Relaxed point defects in Mg2SnO4 (Imma)

Each is one defect in a periodic cell, named by the atoms that it adds and removes. Nearby atoms may have rearranged, and its site needn't be the most stable one. Unless it was free, the lattice is the bulk crystal's, which may come from another functional.

O in place of one Mg atom (Mg23O49Sn12, charge -3, atomic moments summing to 0.9 μB), loosely relaxed in r2SCAN:
84
Lattice="6.0463 0 8.5954 6.0463 0 -8.5954 3.0231 9.3248 4.2977" pbc="T T T"
Mg 6.12 1.522 -7.163
O 7.162 1.355 -5.093
O 7.433 4.861 -4.396
O 4.62 1.555 -4.259
Sn 6.294 3.06 -4.228
O 8.346 2.598 -3.667
Mg 9.013 4.533 -3.21
O 5.85 3.145 -2.287
O 5.965 6.328 -2.262
Mg 7.489 7.672 -2.171
Mg 10.545 1.548 -2.139
Mg 4.621 1.565 -2.148
Mg 10.52 7.735 -2.148
O 8.93 9.005 -2.106
O 9.271 0.006 -1.999
O 3.003 0.096 -1.988
O 9.039 6.228 -2.039
O 9.511 3.236 -1.857
Mg 6.034 4.685 -1.163
O 7.585 7.665 -0.064
O 10.446 7.735 -0.056
Sn 9.052 0.027 -0.017
O 1.599 1.536 0.034
O 4.441 1.545 -0.007
Sn 3.006 3.092 0.026
Sn 9.06 6.163 -0.005
Sn 8.97 9.268 -0.038
O 10.526 1.536 0.09
O 7.696 1.561 0.138
Sn 9.073 3.068 0.057
O 7.628 4.628 0.063
O 4.421 4.669 0.057
O 10.496 4.687 0.161
Mg 6.055 1.541 1.196
Mg 6.052 7.765 1.203
Mg 12.052 7.795 1.155
O 3.028 3.258 2.035
O 3.012 6.127 2.03
O 9.014 6.098 2.041
O 8.9 9.302 1.956
O 9.046 3.237 2.09
Mg 13.544 4.724 2.143
Mg 4.521 4.664 2.166
Mg 7.553 4.658 2.159
Mg 10.559 4.653 2.216
O 12.025 6.162 2.234
O 6.041 3.218 2.284
O 12.078 3.333 2.306
O 6.033 6.096 2.286
Mg 9.104 1.538 3.111
Mg 9.043 7.762 3.107
Mg 2.952 7.78 3.167
Mg 3.023 1.628 3.261
O 4.725 1.52 4.331
O 7.5 1.528 4.33
Sn 6.087 3.092 4.315
O 4.659 4.643 4.255
O 7.477 4.662 4.28
O 10.658 4.69 4.255
Sn 6.039 6.196 4.323
Sn 11.998 6.236 4.276
O 4.624 7.746 4.339
O 10.616 7.804 4.338
Sn 6.042 9.323 4.336
O 7.447 7.745 4.356
O 13.447 7.744 4.358
Mg 9.127 4.613 5.488
O 6.103 0.094 6.343
O 6.141 2.963 6.325
O 12.054 9.178 6.344
O 6.023 6.299 6.353
Mg 10.563 7.777 6.439
O 6.064 9.187 6.351
Mg 7.575 1.528 6.479
Mg 7.537 7.757 6.47
O 9.041 2.967 6.607
O 9.049 6.312 6.57
O 9.057 9.187 6.583
Mg 5.944 4.598 7.438
O 7.632 4.662 8.625
Sn 9.049 6.204 8.597
O 10.486 7.743 8.57
O 7.656 7.763 8.562
Sn 9.101 9.303 8.618

O in place of one Sn atom (Mg24O49Sn11, charge -2), loosely relaxed in r2SCAN:
84
Lattice="6.0463 0 8.5954 6.0463 0 -8.5954 3.0231 9.3248 4.2977" pbc="T T T"
Sn 6.063 2.974 -4.359
O 7.45 4.704 -4.364
O 4.516 1.723 -4.235
O 7.732 1.911 -4.225
Mg 9.023 4.653 -3.137
Mg 4.536 1.546 -2.288
Mg 7.645 1.602 -2.282
O 6.054 2.961 -2.256
O 6.002 6.318 -2.295
O 9.043 9.168 -2.308
Mg 10.467 7.899 -2.153
O 3.053 0.096 -2.041
O 9.129 0.15 -2.033
O 9.137 3.035 -2.005
O 9.104 6.321 -2.014
Mg 7.577 7.904 -2.05
Mg 6.051 4.658 -1.209
O 4.47 1.528 -0.088
O 7.652 1.538 -0.083
O 1.639 1.566 -0.065
O 7.367 7.471 -0.106
Sn 3.027 0.002 -0.01
Sn 9.075 0.008 -0.001
O 10.48 1.579 -0.041
Sn 3.047 3.112 -0.034
Sn 9.068 3.117 0.004
O 7.608 4.58 0.047
O 4.438 4.683 0.016
Sn 8.904 6.251 0.009
O 10.434 4.73 0.051
O 10.392 7.846 0.221
O 9.459 8.998 0.521
Mg 6.07 1.549 1.145
Mg 12.097 1.53 1.179
Mg 6.007 7.733 1.178
Mg 12.151 7.807 1.256
O 3.06 3.239 1.977
O 9.042 3.207 2.027
O 9.016 6.048 2.048
O 3.014 6.124 2.025
O 9.293 9.264 1.971
Mg 7.534 4.633 2.149
Mg 4.527 4.671 2.146
Mg 10.574 4.657 2.141
O 12.094 3.246 2.194
Mg 13.589 4.651 2.151
O 12.077 6.115 2.24
O 6.029 3.204 2.271
O 6.021 6.075 2.307
Mg 9.119 1.545 3.134
Mg 3.035 1.588 3.104
Mg 9.072 7.637 3.161
Mg 3.009 7.792 3.17
O 10.689 4.668 4.227
Sn 6.045 0.006 4.291
O 4.657 1.552 4.335
O 7.455 1.553 4.33
Sn 6.047 3.106 4.304
O 4.623 4.648 4.276
O 7.45 4.661 4.282
Sn 6.024 6.21 4.334
Sn 12.091 6.19 4.293
O 4.661 7.763 4.294
O 7.465 7.757 4.338
O 10.666 7.774 4.318
O 13.457 7.764 4.285
Mg 9.112 4.636 5.438
O 6.065 0.115 6.33
O 6.065 3.01 6.337
O 6.065 9.227 6.318
O 12.023 9.228 6.316
Mg 7.579 1.556 6.433
O 6.011 6.37 6.366
Mg 7.538 7.779 6.448
Mg 10.585 7.756 6.436
Mg 4.559 1.579 6.466
O 9.041 6.323 6.549
O 9.06 3.003 6.555
O 9.052 9.21 6.555
Mg 5.994 4.684 7.444
O 7.648 4.668 8.615
Sn 9.046 6.213 8.584
O 7.632 7.78 8.559
O 10.434 7.77 8.557

O in place of one Sn atom (Mg24O49Sn11, charge -4), loosely relaxed in r2SCAN:
84
Lattice="6.0463 0 8.5954 6.0463 0 -8.5954 3.0231 9.3248 4.2977" pbc="T T T"
Sn 6.047 2.958 -4.375
O 7.45 4.674 -4.383
O 4.446 1.78 -4.252
O 7.648 1.784 -4.26
Mg 9.018 4.622 -3.155
O 9.07 9.142 -2.414
Mg 4.586 1.459 -2.31
Mg 7.516 1.457 -2.301
O 6.045 3.001 -2.296
O 6.007 6.308 -2.306
Mg 10.555 1.563 -2.171
O 9.088 2.982 -2.05
O 9.071 6.271 -2.092
Mg 7.626 7.87 -2.096
Mg 10.504 7.874 -2.096
O 3.026 0.112 -2.044
O 9.07 0.104 -2.047
O 6.018 0.417 -1.302
Mg 6.097 4.666 -1.212
O 10.689 7.503 -0.16
O 1.604 1.574 -0.087
O 10.489 1.562 -0.093
O 7.46 7.518 -0.146
Sn 3.034 0.012 -0.012
Sn 9.068 0.005 -0.011
Sn 3.002 3.131 -0.026
Sn 9.083 3.145 -0.029
O 7.662 4.638 0.021
O 10.476 4.646 0.031
O 4.44 4.685 0.008
Sn 9.069 6.363 -0.011
O 4.348 1.616 0.089
O 7.748 1.599 0.066
Mg 6.061 1.52 1.089
Mg 12.079 1.525 1.142
Mg 6.101 7.762 1.139
Mg 12.034 7.767 1.14
O 9.102 9.087 1.602
O 9.072 3.232 2.017
O 3.013 3.276 2.002
O 3.032 6.134 2.018
O 9.063 6.07 2.044
Mg 4.533 4.661 2.12
Mg 7.579 4.66 2.091
Mg 10.58 4.664 2.119
Mg 13.582 4.668 2.146
O 6.039 3.198 2.235
O 12.098 3.234 2.177
O 6.036 6.074 2.248
O 12.103 6.106 2.236
Mg 2.997 1.571 3.081
Mg 9.099 1.56 3.084
Mg 9.084 7.754 3.098
Mg 3.011 7.807 3.168
O 4.626 4.64 4.229
O 7.466 4.639 4.228
O 10.693 4.669 4.207
Sn 6.045 0.001 4.268
O 4.647 1.548 4.297
O 7.447 1.547 4.307
Sn 6.049 3.105 4.265
Sn 6.042 6.211 4.271
Sn 12.095 6.182 4.278
O 7.454 7.743 4.31
O 10.688 7.748 4.319
O 4.678 7.76 4.253
O 13.459 7.756 4.269
Mg 9.12 4.622 5.412
O 6.046 0.126 6.306
O 6.045 3.014 6.3
O 6.085 6.307 6.269
O 6.086 9.209 6.304
O 12.056 9.206 6.313
Mg 7.57 1.564 6.423
Mg 10.609 7.749 6.419
Mg 7.545 7.753 6.419
O 9.07 6.313 6.543
O 9.071 9.193 6.535
O 9.043 3.01 6.559
Mg 5.99 4.715 7.422
O 7.67 7.778 8.543
O 10.471 7.78 8.55
O 7.642 4.697 8.607
Sn 9.071 6.225 8.58

O in place of one Sn atom (Mg24O49Sn11, charge -1, atomic moments summing to 0.8 μB), loosely relaxed in r2SCAN:
84
Lattice="6.0463 0 8.5954 6.0463 0 -8.5954 3.0231 9.3248 4.2977" pbc="T T T"
Mg 7.552 4.651 -6.443
Sn 6.032 2.988 -4.355
O 4.523 1.694 -4.262
O 7.672 1.818 -4.259
O 7.454 4.669 -4.346
Mg 9.039 4.681 -3.122
Mg 4.502 1.551 -2.301
Mg 7.638 1.608 -2.263
O 6.049 2.938 -2.269
O 6.021 6.316 -2.279
O 9.054 9.185 -2.286
Mg 10.518 7.858 -2.14
O 3.042 0.098 -2.042
O 9.116 0.148 -2.029
O 9.117 3.035 -2.02
O 9.101 6.361 -2.007
Mg 7.538 7.867 -2.031
Mg 6.036 4.635 -1.212
O 4.469 1.532 -0.095
O 7.649 1.541 -0.09
O 1.629 1.56 -0.06
O 7.43 7.538 -0.07
Sn 3.037 0.008 -0.017
Sn 9.065 0.006 -0.003
O 10.479 1.574 -0.041
Sn 3.045 3.108 -0.035
Sn 9.062 3.119 -0.003
O 7.603 4.591 0.036
O 4.434 4.675 0.015
O 10.431 4.732 0.039
Sn 8.902 6.242 0.02
O 10.406 7.871 0.213
O 9.524 9.037 0.51
Mg 6.064 1.553 1.147
Mg 12.097 1.59 1.147
Mg 6.012 7.74 1.173
Mg 12.177 7.8 1.268
O 9.285 9.23 1.927
O 3.052 3.233 1.981
O 9.044 3.21 2.018
O 9.025 6.043 2.048
O 3.013 6.116 2.022
Mg 4.527 4.668 2.145
Mg 10.574 4.664 2.141
O 12.093 3.253 2.203
Mg 7.528 4.631 2.152
O 6.026 3.207 2.273
O 6.018 6.085 2.304
O 12.093 6.116 2.262
Mg 3.058 1.583 3.092
Mg 9.092 1.552 3.134
Mg 3.019 7.78 3.142
Mg 9.075 7.613 3.177
O 10.69 4.67 4.239
Sn 6.044 0.005 4.288
O 4.65 1.555 4.338
O 7.446 1.556 4.332
Sn 6.041 3.111 4.306
O 4.618 4.659 4.278
O 7.446 4.666 4.28
Sn 6.022 6.212 4.328
Sn 12.106 6.186 4.309
O 4.641 7.782 4.32
O 7.461 7.758 4.335
O 10.679 7.763 4.321
O 13.491 7.779 4.321
Mg 9.097 4.642 5.442
O 6.055 0.113 6.328
O 6.055 3.009 6.34
O 6.052 9.224 6.315
O 12.04 9.227 6.315
Mg 7.567 1.556 6.435
O 6.012 6.369 6.362
Mg 7.544 7.78 6.447
Mg 10.581 7.759 6.438
Mg 4.555 1.577 6.459
O 9.046 6.326 6.546
O 9.056 3.001 6.551
O 9.052 9.212 6.552
Mg 6.005 4.683 7.44
O 7.65 4.663 8.616
Sn 9.05 6.213 8.581
O 7.634 7.778 8.556
O 10.44 7.77 8.554

O in place of one Sn atom (Mg24O49Sn11, charge -3, atomic moments summing to 0.9 μB), loosely relaxed in r2SCAN:
84
Lattice="6.0463 0 8.5954 6.0463 0 -8.5954 3.0231 9.3248 4.2977" pbc="T T T"
Sn 6.046 2.962 -4.36
O 7.453 4.667 -4.372
O 4.462 1.765 -4.21
O 7.622 1.758 -4.22
Mg 9.03 4.656 -3.151
O 9.068 9.155 -2.397
Mg 4.497 1.639 -2.255
Mg 7.597 1.625 -2.256
O 6.046 3.039 -2.268
O 6.022 6.342 -2.292
Mg 10.566 1.565 -2.163
O 3.033 0.129 -2.051
O 9.054 0.117 -2.059
O 9.068 6.292 -2.07
Mg 7.627 7.886 -2.083
Mg 10.503 7.891 -2.084
O 9.11 3.016 -2.046
O 6.025 0.276 -1.774
Mg 6.09 4.701 -1.194
O 1.625 1.581 -0.075
O 7.664 1.566 -0.06
O 10.467 1.561 -0.085
O 7.486 7.54 -0.094
O 10.685 7.509 -0.126
Sn 3.029 0.009 -0.022
Sn 9.062 0.001 -0.023
O 4.424 1.587 -0.048
Sn 3.019 3.131 -0.012
Sn 9.068 3.129 -0.023
O 7.661 4.635 0.027
O 10.472 4.632 0.037
O 4.442 4.687 0.02
Sn 9.078 6.324 -0.006
Mg 6.056 1.548 1.129
Mg 12.079 1.529 1.143
Mg 6.065 7.764 1.154
Mg 12.071 7.76 1.153
O 9.12 8.76 1.365
O 3.035 3.245 2.006
O 9.049 3.187 2.01
O 9.064 6.012 2.048
O 3.031 6.13 2.024
Mg 7.565 4.644 2.104
Mg 10.584 4.64 2.128
Mg 4.533 4.671 2.134
O 6.034 3.209 2.247
O 12.1 3.227 2.194
Mg 13.587 4.664 2.152
O 6.041 6.083 2.26
O 12.099 6.102 2.252
Mg 9.109 1.544 3.12
Mg 2.983 1.562 3.118
Mg 9.082 7.646 3.13
Mg 3.012 7.804 3.172
O 4.627 4.65 4.24
O 7.464 4.647 4.238
O 10.693 4.669 4.223
Sn 6.046 0.009 4.278
O 4.644 1.554 4.313
O 7.447 1.554 4.321
Sn 6.045 3.111 4.28
Sn 6.043 6.214 4.284
Sn 12.1 6.181 4.293
O 4.68 7.764 4.263
O 7.468 7.759 4.306
O 10.672 7.757 4.314
O 13.454 7.76 4.271
Mg 9.109 4.647 5.421
O 6.045 0.126 6.319
O 6.044 3.015 6.314
O 6.082 6.324 6.285
O 6.096 9.234 6.294
O 12.045 9.226 6.3
Mg 7.557 1.571 6.433
Mg 7.546 7.767 6.426
Mg 10.602 7.765 6.423
O 9.071 6.327 6.547
O 9.07 9.209 6.541
O 9.025 3.04 6.57
Mg 5.999 4.711 7.43
O 7.674 7.784 8.545
O 7.649 4.691 8.621
Sn 9.068 6.226 8.585
O 10.469 7.785 8.551

O in place of one Sn atom (Mg24O49Sn11, charge +1, atomic moments summing to 0.8 μB), loosely relaxed in r2SCAN:
84
Lattice="6.0463 0 8.5954 6.0463 0 -8.5954 3.0231 9.3248 4.2977" pbc="T T T"
O 4.561 1.598 -4.253
Sn 5.992 3.024 -4.34
O 7.442 4.605 -4.319
O 7.601 1.652 -4.241
Mg 9.063 4.692 -3.124
O 6.044 2.905 -2.283
O 6.061 6.323 -2.251
O 9.063 9.219 -2.312
Mg 4.439 1.608 -2.24
Mg 7.633 1.617 -2.185
Mg 7.538 7.802 -2.117
Mg 10.594 7.82 -2.105
O 3.049 0.116 -2.036
O 9.044 0.124 -2.029
O 9.081 3.024 -2.042
O 9.074 6.383 -2.025
Mg 6.038 4.624 -1.199
O 4.462 1.541 -0.088
O 7.647 1.548 -0.076
O 1.622 1.573 -0.066
O 10.461 1.578 -0.07
Sn 3.023 0.014 -0.003
Sn 3.04 3.115 -0.018
Sn 9.057 3.135 -0.007
O 4.442 4.667 0.022
O 7.641 4.674 0.016
O 10.483 4.688 0.026
Sn 9.056 6.235 -0.004
O 7.576 7.702 -0.027
O 10.499 7.77 0.017
O 9.164 9.113 0.584
Mg 12.087 1.681 1.061
Mg 6.052 1.561 1.161
Mg 5.983 7.777 1.215
Mg 12.148 7.778 1.223
O 9.144 9.243 1.886
O 3.04 3.219 2.008
O 9.059 3.214 2.016
O 3.023 6.106 2.03
O 9.063 6.071 2.021
Mg 4.535 4.668 2.146
Mg 7.537 4.656 2.14
Mg 10.583 4.657 2.143
O 12.092 3.231 2.24
Mg 1.522 4.654 2.158
O 6.041 3.224 2.262
O 6.034 6.113 2.288
O 12.1 6.102 2.283
Mg 9.067 1.538 3.113
Mg 3.099 1.551 3.068
Mg 3.021 7.773 3.124
Mg 9.064 7.554 3.246
Sn 6.049 0.005 4.291
O 4.64 1.558 4.334
O 7.458 1.558 4.329
Sn 6.049 3.114 4.295
O 4.622 4.667 4.268
O 7.448 4.685 4.263
O 10.677 4.652 4.264
Sn 6.015 6.221 4.32
Sn 12.112 6.181 4.317
O 4.622 7.797 4.346
O 7.449 7.769 4.337
O 10.687 7.751 4.333
O 13.506 7.767 4.339
Sn 12.094 9.321 4.301
Mg 9.059 4.666 5.463
O 6.046 0.114 6.327
O 6.048 3.005 6.33
O 6.057 9.218 6.319
O 12.08 9.207 6.317
Mg 4.547 1.568 6.436
Mg 7.549 1.564 6.435
O 6.025 6.359 6.355
Mg 10.578 7.768 6.449
Mg 7.56 7.777 6.451
O 9.048 3.018 6.551
O 9.065 6.335 6.554
O 9.067 9.22 6.556
Mg 6.053 4.675 7.417
O 7.658 4.661 8.632
Sn 9.065 6.219 8.589
O 7.653 7.777 8.56
O 10.476 7.773 8.556

Mg in place of one O atom (Mg25O47Sn12, charge +2), loosely relaxed in r2SCAN:
84
Lattice="6.0463 0 8.5954 6.0463 0 -8.5954 3.0231 9.3248 4.2977" pbc="T T T"
Sn 6.023 3.133 -4.282
O 7.465 4.675 -4.347
O 4.636 1.535 -4.227
O 7.381 1.528 -4.217
Mg 9.089 4.685 -3.153
Mg 7.661 1.577 -2.256
O 6.081 2.975 -2.252
O 6.056 6.337 -2.308
Mg 4.549 1.588 -2.16
Mg 7.581 7.797 -2.185
O 6.09 0.093 -2.079
O 9.133 0.15 -2.122
O 9.114 2.982 -2.11
O 9.087 6.363 -2.086
O 3.055 0.152 -2.04
O 9.112 9.231 -2.002
Mg 6.066 4.662 -1.191
O 10.647 1.568 -0.094
Sn 9.094 6.154 -0.083
Sn 2.994 0.02 -0.026
Sn 9.104 0.132 -0.029
O 4.553 1.502 0.003
O 1.669 1.6 -0.039
Sn 9.058 3.012 -0.031
Sn 3.053 3.154 -0.026
O 7.673 4.625 -0.022
O 10.482 4.595 -0.034
O 4.459 4.693 0.041
O 7.683 7.748 -0.005
O 10.476 7.774 -0.008
Sn 9.039 9.296 0.043
Mg 6.136 0.177 0.117
Mg 12.138 1.563 1.181
Mg 6.053 7.811 1.157
Mg 12.127 7.786 1.152
O 9.11 5.95 1.925
Mg 5.021 1.783 1.957
O 3.24 3.082 2.013
O 9.112 3.174 2.009
O 3.048 6.117 2.034
Mg 7.598 4.628 2.101
Mg 10.626 4.598 2.078
Mg 1.53 4.698 2.166
Mg 4.599 4.768 2.16
O 12.089 6.121 2.244
O 12.178 3.215 2.283
O 6.081 3.341 2.312
O 6.121 6.183 2.281
Mg 9.065 7.508 2.934
Mg 9.079 1.537 3.106
Mg 3.014 7.81 3.117
Mg 2.829 1.52 3.226
O 4.691 1.59 4.101
O 10.688 4.688 4.237
Sn 6.102 0.029 4.269
O 7.482 1.582 4.319
Sn 6.13 3.195 4.326
O 4.681 4.72 4.276
O 7.527 4.742 4.27
Sn 6.09 6.26 4.301
Sn 12.088 6.26 4.263
O 4.659 7.804 4.336
O 13.461 7.831 4.288
O 7.577 7.884 4.318
O 10.556 7.856 4.302
Mg 9.117 4.705 5.476
O 6.084 0.141 6.288
O 6.093 3.012 6.315
O 6.081 6.379 6.328
O 12.118 9.197 6.329
O 6.131 9.294 6.316
Mg 4.598 1.575 6.432
Mg 7.589 1.577 6.426
Mg 10.644 7.764 6.45
O 9.054 9.313 6.441
Mg 4.547 7.796 6.458
Mg 7.568 7.765 6.465
O 9.121 3.021 6.563
O 9.094 6.37 6.569
Mg 6.063 4.671 7.421
O 7.702 7.819 8.533
O 10.505 7.809 8.525
Sn 9.091 6.246 8.596
O 7.685 4.673 8.66

Mg in place of one O atom (Mg25O47Sn12, charge +4), loosely relaxed in r2SCAN:
84
Lattice="6.0463 0 8.5954 6.0463 0 -8.5954 3.0231 9.3248 4.2977" pbc="T T T"
O 7.446 4.717 -4.35
O 4.659 1.582 -4.25
Sn 6.09 3.081 -4.265
O 7.571 1.467 -4.244
Mg 9.082 4.693 -3.071
O 6.068 3.018 -2.254
O 6.064 0.126 -2.239
Mg 10.505 7.797 -2.191
Mg 4.528 1.541 -2.122
Mg 10.606 1.528 -2.06
Mg 7.558 7.801 -2.054
O 3.028 0.102 -2.008
O 9.059 0.221 -1.961
Mg 7.533 1.6 -2.043
O 9.119 3.057 -1.952
O 6.056 6.327 -2.04
O 9.057 6.348 -1.963
O 9.056 9.226 -1.972
Mg 6.058 4.613 -1.048
O 4.42 1.534 -0.008
O 7.656 1.537 0.016
O 1.609 1.558 0.002
O 10.492 1.561 0.031
Sn 3.025 3.09 -0.029
O 10.604 7.776 -0.012
Sn 9.042 9.322 0.049
Sn 9.057 3.075 0.056
O 4.4 4.643 0.055
O 7.692 4.642 0.111
O 10.662 4.815 0.134
Sn 9.04 6.21 0.059
O 7.679 7.769 0.05
Mg 12.106 9.087 0.502
Mg 6.044 1.516 1.19
Mg 12.095 1.558 1.214
Mg 6.037 7.748 1.234
O 3.058 3.249 1.979
O 2.932 6.078 2.041
O 9.031 3.171 2.072
O 9.152 6.07 2.079
Mg 1.646 4.531 2.205
Mg 10.439 4.494 2.245
Mg 7.528 4.645 2.2
Mg 4.55 4.672 2.16
O 6 3.185 2.27
O 12.12 3.302 2.305
O 6.037 6.075 2.303
Mg 3.05 1.63 2.95
Mg 9.059 1.499 3.149
Mg 3.003 7.732 3.14
Mg 9.086 7.761 3.142
O 4.492 1.377 4.348
O 7.441 1.515 4.316
Sn 6.016 3.04 4.264
O 4.626 4.622 4.311
O 7.425 4.622 4.313
O 10.735 4.706 4.251
Sn 6.037 6.175 4.343
O 10.723 7.687 4.343
O 13.468 7.689 4.348
Sn 6.041 9.297 4.314
Sn 12.092 9.301 4.326
O 4.632 7.729 4.368
O 7.444 7.727 4.361
Sn 12.097 6.188 4.601
Mg 9.056 4.671 5.479
O 6.029 0.05 6.343
O 6.04 2.809 6.254
O 12.095 9.17 6.349
Mg 7.569 1.475 6.434
Mg 7.621 7.778 6.392
O 6.037 9.17 6.385
O 6.029 6.25 6.468
Mg 10.579 7.789 6.522
O 9.032 3.004 6.565
O 9.075 6.326 6.592
O 9.072 9.184 6.599
Mg 6.028 4.352 7.274
Mg 6.039 6.427 8.502
Sn 9.095 6.201 8.611
O 7.532 7.744 8.562
O 10.463 7.745 8.615
Sn 9.096 9.298 8.625
O 7.483 4.797 8.678

Sn in place of one O atom (Mg24O47Sn13, charge +2), loosely relaxed in r2SCAN:
84
Lattice="6.0463 0 8.5954 6.0463 0 -8.5954 3.0231 9.3248 4.2977" pbc="T T T"
O 7.571 1.402 -4.261
O 4.635 1.529 -4.252
O 7.562 4.457 -4.293
Sn 6.072 3.05 -4.236
Mg 9.104 4.586 -3.074
O 6.019 0.08 -2.27
O 6.053 6.28 -2.269
O 6.055 2.928 -2.217
Mg 10.53 7.731 -2.167
Mg 4.519 1.516 -2.124
Mg 7.503 1.496 -2.103
Mg 7.548 7.722 -2.135
O 3.008 0.105 -1.99
O 9.07 2.879 -2.024
O 9.082 6.269 -1.994
O 9.046 9.182 -2.016
Mg 6.054 4.638 -1.165
O 7.667 1.469 -0.062
O 10.485 7.825 -0.051
O 4.426 1.545 0.012
O 10.463 1.494 -0.047
O 1.626 1.566 0.035
Sn 9.043 3.042 -0.004
Sn 3.047 3.132 -0.044
O 4.443 4.699 0.029
Sn 9.075 6.159 0.021
O 7.651 7.69 0
Sn 8.978 9.285 0.001
Sn 3.016 0.011 0.055
O 7.657 4.62 0.068
O 10.474 4.587 0.093
Mg 12.087 9.18 0.088
Mg 6.072 1.521 1.179
Mg 12.065 1.516 1.184
Mg 6.045 7.763 1.211
Sn 12.085 6.951 1.531
O 8.982 3.12 2.029
O 3.108 3.338 1.959
O 2.887 6.163 2.04
Mg 4.572 4.709 2.133
O 9.205 6.08 2.063
Mg 1.615 4.532 2.243
Mg 7.526 4.62 2.165
O 12.09 9.155 2.154
O 6.01 3.185 2.289
O 12.117 3.215 2.302
Mg 10.439 4.414 2.273
O 6.058 6.101 2.294
Mg 3.04 1.795 2.958
Mg 9.05 1.5 3.156
Mg 3.037 7.823 3.17
Mg 9.051 7.779 3.173
Sn 6.13 0.005 4.303
O 4.517 1.453 4.342
Sn 6.022 3.106 4.31
O 10.626 4.487 4.308
O 4.625 4.656 4.263
O 7.447 4.653 4.264
Sn 12.099 6.142 4.314
Sn 6.048 6.209 4.329
Sn 12.098 9.256 4.347
O 7.45 1.578 4.358
O 4.649 7.786 4.375
O 7.438 7.79 4.374
O 10.622 7.822 4.387
O 13.579 7.84 4.401
Mg 9.045 4.637 5.484
O 6.063 0.133 6.332
O 6.026 2.996 6.331
O 6.042 6.339 6.355
Mg 7.602 7.756 6.425
O 12.093 9.17 6.388
Mg 4.59 1.544 6.492
Mg 7.56 1.552 6.475
Mg 10.592 7.739 6.455
O 6.044 9.25 6.489
O 9.059 2.97 6.558
O 9.054 6.316 6.577
O 9.092 9.205 6.585
Mg 6.036 4.663 7.449
O 7.644 7.868 8.539
Sn 9.056 6.217 8.595
O 10.486 7.74 8.592
O 7.649 4.661 8.658

Sn in place of one O atom (Mg24O47Sn13, charge +4), loosely relaxed in r2SCAN:
84
Lattice="6.0463 0 8.5954 6.0463 0 -8.5954 3.0231 9.3248 4.2977" pbc="T T T"
O 6.195 0.026 -6.367
O 7.481 4.632 -4.37
O 4.648 1.553 -4.257
O 7.425 1.554 -4.306
Sn 6.04 3.112 -4.284
Mg 9.108 4.661 -3.191
Mg 7.627 1.553 -2.353
O 6.097 6.335 -2.31
O 6.091 0.131 -2.24
Mg 4.575 1.554 -2.17
O 6.091 2.976 -2.241
Mg 7.616 7.748 -2.185
O 9.046 0.129 -2.062
O 9.046 2.978 -2.062
O 9.118 6.331 -2.059
O 3.076 0.129 -2.031
Mg 6.089 4.685 -1.206
O 10.36 1.553 -0.152
Sn 9.173 3.227 -0.087
O 7.681 7.792 -0.094
O 10.504 7.8 -0.073
Sn 3.073 3.159 -0.043
O 4.496 4.665 0.035
O 7.693 4.664 0.014
O 10.564 4.692 0.017
Sn 9.114 6.254 -0.03
Sn 9.064 9.32 0.014
O 1.675 1.554 0.095
O 4.544 1.554 0.091
Sn 6.553 1.555 0.835
Mg 11.893 1.553 0.958
Mg 12.132 7.772 1.105
Mg 6.102 7.76 1.162
O 9.068 3.167 1.933
O 3.092 0.017 2.014
O 3.092 3.09 2.014
O 3.088 6.083 2.014
O 9.121 6.095 1.988
Mg 1.564 4.684 2.135
Mg 4.58 4.688 2.138
Mg 7.631 4.698 2.123
Mg 10.643 4.686 2.113
O 5.994 0.082 2.221
O 5.995 3.026 2.22
O 12.241 3.081 2.228
O 6.107 6.072 2.25
O 12.143 6.102 2.238
Mg 1.784 1.554 2.394
Mg 4.364 1.554 2.445
Mg 9.131 1.553 3.13
Mg 3.107 7.729 3.118
Mg 9.112 7.747 3.091
O 4.723 4.616 4.231
O 7.529 4.63 4.215
O 10.704 4.64 4.203
Sn 12.196 9.205 4.21
Sn 6.107 6.199 4.283
Sn 12.137 6.18 4.267
O 13.588 7.74 4.313
O 4.697 7.753 4.337
O 7.518 7.767 4.333
O 10.715 7.769 4.311
Sn 6.095 9.274 4.255
O 4.777 1.554 4.353
O 7.544 1.553 4.354
Sn 6.157 3.112 4.381
Mg 9.126 4.673 5.46
O 12.095 9.262 6.232
O 6.109 6.349 6.312
O 6.096 0.117 6.402
Mg 4.548 1.554 6.38
O 6.096 2.99 6.401
Mg 4.586 7.748 6.432
Mg 7.601 7.743 6.435
Mg 10.656 7.733 6.42
Mg 7.605 1.554 6.488
O 9.13 6.361 6.548
O 9.123 2.979 6.564
Mg 6.129 4.702 7.415
O 7.747 7.815 8.528
O 10.551 7.802 8.511
O 7.72 4.678 8.636
Sn 9.13 6.231 8.581
Sn 9.179 9.321 8.681
